Relaxed structures from a DFT study of a vacancy of O next to a vacancy of O in ZrO2 (P21/c); on the O site with 4 Zr at a mean 2.21 Å and the O site with 3 Zr at a mean 2.09 Å

They can include metastable forms, forms that only their symmetry keeps from distorting, and reference structures, such as a clean host or a free molecule. Many lattices were held, and may come from another functional. Learned potentials proposed many of the starting structures, and made any amorphous part.

A supercell with the defect (94 O and 48 Zr atoms, charge +1, net moment 1 μB), relaxed in HSE06:
142
Lattice="-4.2917 -10.4497 -5.2508 4.2917 -10.4497 5.2508 -11.1685 5.2249 5.2802" pbc="T T T"
Zr -3.392 -10.221 -3.72
O -4.953 -9.109 -2.75
O -4.489 -11.796 -2.488
O -4.498 -6.568 -2.499
O -2.608 -14.781 -1.816
O -7.774 -9.564 -1.829
O -2.624 -9.545 -1.846
O -2.599 -4.27 -1.841
Zr -6.059 -10.66 -1.515
Zr -6.084 -5.471 -1.525
Zr -3.794 -13.288 -1.09
Zr -8.977 -8.067 -1.085
Zr -3.816 -8.053 -1.093
O -2.09 -17.413 -0.807
O -7.248 -12.162 -0.799
O -2.104 -12.156 -0.778
O -7.267 -6.95 -0.778
O -2.119 -6.931 -0.784
O -12.439 -6.902 -0.738
O -0.201 -19.615 -0.121
O -5.369 -14.411 -0.136
O -0.223 -14.396 -0.122
O -10.55 -9.179 -0.103
O -5.381 -9.182 -0.115
O -0.227 -9.16 -0.124
O -10.533 -3.956 -0.107
O -5.384 -3.97 -0.119
O -4.924 -11.717 0.137
O -10.086 -6.502 0.147
O -4.935 -6.497 0.133
O 0.053 -1.284 0.065
O -3.032 -3.476 0.733
O -3.051 -13.954 0.804
O -8.202 -8.746 0.798
O -3.046 -8.736 0.798
O -13.345 -3.517 0.821
O -8.199 -3.52 0.805
Zr -1.339 -18.061 1.101
Zr -6.487 -12.835 1.108
Zr -1.342 -12.839 1.103
Zr -11.668 -7.61 1.122
Zr -6.495 -7.619 1.116
Zr -1.344 -7.614 1.099
Zr -11.637 -2.391 1.131
Zr -6.503 -2.387 1.12
Zr -1.341 -2.425 1.181
Zr -4.253 -15.453 1.531
Zr 0.916 -15.45 1.52
Zr -9.398 -10.226 1.544
Zr -4.243 -10.23 1.538
Zr 0.901 -10.244 1.544
Zr -9.4 -5.009 1.542
Zr -4.241 -5.005 1.533
Zr 0.932 -5.022 1.522
Zr -4.246 0.221 1.528
O -2.539 -16.572 1.834
O -2.527 -11.342 1.846
O -2.539 -6.12 1.838
O -2.517 -0.881 1.783
O -7.689 -11.354 1.854
O -12.877 -6.134 1.872
O -7.699 -6.14 1.867
O -7.694 -0.902 1.856
O -5.811 -14.328 2.506
O -0.671 -14.347 2.507
O -10.969 -9.112 2.524
O -5.809 -9.102 2.523
O -0.639 -9.12 2.508
O -10.963 -3.889 2.526
O -5.803 -3.883 2.509
O -0.641 -3.903 2.457
O -5.815 1.339 2.519
O -5.364 -17.019 2.765
O -10.498 -11.809 2.768
O -5.354 -11.787 2.767
O -0.2 -11.813 2.765
O -10.531 -6.567 2.772
O -5.351 -6.558 2.76
O -0.21 -6.586 2.756
O -10.51 -1.353 2.777
O -5.357 -1.341 2.756
O -8.635 -14.764 3.421
O -3.485 -14.783 3.424
O -8.626 -9.538 3.428
O -3.476 -9.549 3.431
O -8.629 -4.317 3.435
O -3.453 -4.301 3.39
O -8.632 0.898 3.439
O 1.662 -9.63 3.485
Zr -6.918 -10.666 3.744
Zr -1.774 -10.672 3.738
Zr -1.767 -5.463 3.732
Zr -6.921 -5.447 3.745
Zr -12.071 -0.224 3.75
Zr -6.921 -0.222 3.746
Zr -6.928 -15.899 3.75
Zr -12.065 -10.671 3.754
Zr -12.081 -5.438 3.755
Zr 0.392 -13.337 4.136
Zr -9.803 -13.266 4.184
Zr -4.677 -13.287 4.163
Zr -9.831 -8.057 4.174
Zr -4.677 -8.059 4.17
Zr 0.479 -8.064 4.165
Zr -9.824 -2.845 4.174
Zr -4.669 -2.831 4.155
Zr -9.844 2.374 4.156
O -8.113 -12.154 4.493
O -2.96 -12.17 4.476
O -8.14 -6.905 4.52
O -2.973 -6.93 4.476
O -8.126 -1.716 4.492
O -1.091 -9.188 5.141
O -6.234 -3.955 5.145
O -6.247 -9.178 5.161
O -10.937 -11.708 5.402
O -5.782 -11.719 5.397
O -0.619 -11.735 5.377
O -10.944 -6.481 5.412
O -5.792 -6.497 5.389
O -0.634 -6.505 5.383
O -5.783 -1.269 5.384
O -10.975 -1.201 5.394
O -3.895 -3.519 6.035
O -9.054 -8.75 6.051
O -3.911 -8.74 6.059
O 1.234 -8.715 6.061
O -9.06 -3.531 6.092
O -9.126 1.738 6.062
Zr -7.356 -7.622 6.379
Zr -2.198 -7.622 6.369
Zr -7.346 -2.388 6.364
Zr -5.107 -10.231 6.802
Zr -5.082 -5.01 6.78
O -8.549 -11.343 7.111
O -3.397 -6.131 7.106
O -8.52 -0.893 7.103
O -8.598 -6.206 7.221
O -6.685 -9.111 7.816
O -6.691 -3.906 7.782
O -6.21 -6.56 8.005
Zr -7.712 -5.371 8.962
